Relaxed structures: Fm-3m Pd(111) on Pm-3m TiIr3(111)

4 cells of Pd(111) on 1 of TiIr3(111), with [01-1] along [10-1]; the film is strained by −1.5% and −1.5% in the plane and +1.6% along its normal. The learned potential PET-MAD placed the film on the substrate, for up to three pairs of terminations. DFT then relaxed up to 6 Å on each side of the interface, with the rest of the substrate held and the rest of the film rigid, and the same atoms of each slab alone.

The interface (Ir18Pd24Ti6), relaxed in r2SCAN+rVV10:
48
Lattice="5.4317 0 0 -2.7159 4.704 0 0 0 38.4" pbc="T T F"
Ir -0.001 1.583 6.908
Ir -1.341 3.908 6.909
Ir 1.342 3.908 6.908
Ti 2.719 1.567 7.006
Ti -0.005 3.139 9.024
Ir 1.356 0.784 9.08
Ir 4.077 0.782 9.08
Ir 2.717 3.139 9.079
Ti 0 0 11.299
Ir 2.716 0 11.299
Ir -1.358 2.352 11.299
Ir 1.358 2.352 11.299
Ir 0.004 1.563 13.518
Ti 2.72 1.567 13.481
Ir -1.359 3.921 13.521
Ir 1.365 3.92 13.518
Ir 1.359 0.779 15.738
Ir 4.08 0.781 15.737
Ti 0.006 3.133 15.72
Ir 2.721 3.138 15.738
Ir 1.364 2.349 17.905
Ir -1.343 2.357 17.91
Ti -2.711 4.702 17.886
Ir 0.004 4.69 17.91
Pd 1.357 0.777 20.132
Pd 4.086 0.778 20.133
Pd 0.007 3.133 20.124
Pd 2.723 3.142 20.132
Pd 0.013 1.565 22.409
Pd 2.728 1.563 22.444
Pd -1.343 3.913 22.415
Pd 1.369 3.914 22.409
Pd -1.342 2.35 24.707
Pd 1.369 2.349 24.706
Pd -2.706 4.701 24.698
Pd 0.012 4.696 24.707
Pd 1.351 0.791 26.983
Pd 4.067 0.791 26.983
Pd -0.007 3.143 26.983
Pd 2.709 3.143 26.983
Pd -0.003 1.575 29.245
Pd 2.713 1.575 29.245
Pd -1.361 3.927 29.245
Pd 1.355 3.927 29.245
Pd -0.005 0.009 31.535
Pd 2.711 0.009 31.535
Pd -1.363 2.361 31.535
Pd 1.353 2.361 31.535

The strained slab of Fm-3m Pd(111) alone (Pd24), relaxed in r2SCAN+rVV10:
24
Lattice="5.4317 0 0 -2.7159 4.704 0 0 0 25.6" pbc="T T F"
Pd 1.386 0.777 7.094
Pd 4.102 0.777 7.095
Pd 0.028 3.128 7.094
Pd 2.744 3.129 7.095
Pd 0.016 1.567 9.384
Pd 2.731 1.567 9.385
Pd -1.342 3.919 9.383
Pd 1.374 3.919 9.385
Pd 0.01 0.001 11.656
Pd 2.726 0.001 11.656
Pd -1.348 2.353 11.656
Pd 1.368 2.353 11.656
Pd 1.364 0.79 13.928
Pd 4.08 0.79 13.928
Pd 0.006 3.142 13.928
Pd 2.722 3.142 13.928
Pd 0.009 1.574 16.19
Pd 2.725 1.574 16.19
Pd -1.349 3.926 16.19
Pd 1.367 3.926 16.19
Pd 0.008 0.008 18.48
Pd 2.724 0.008 18.48
Pd -1.35 2.36 18.48
Pd 1.366 2.36 18.48
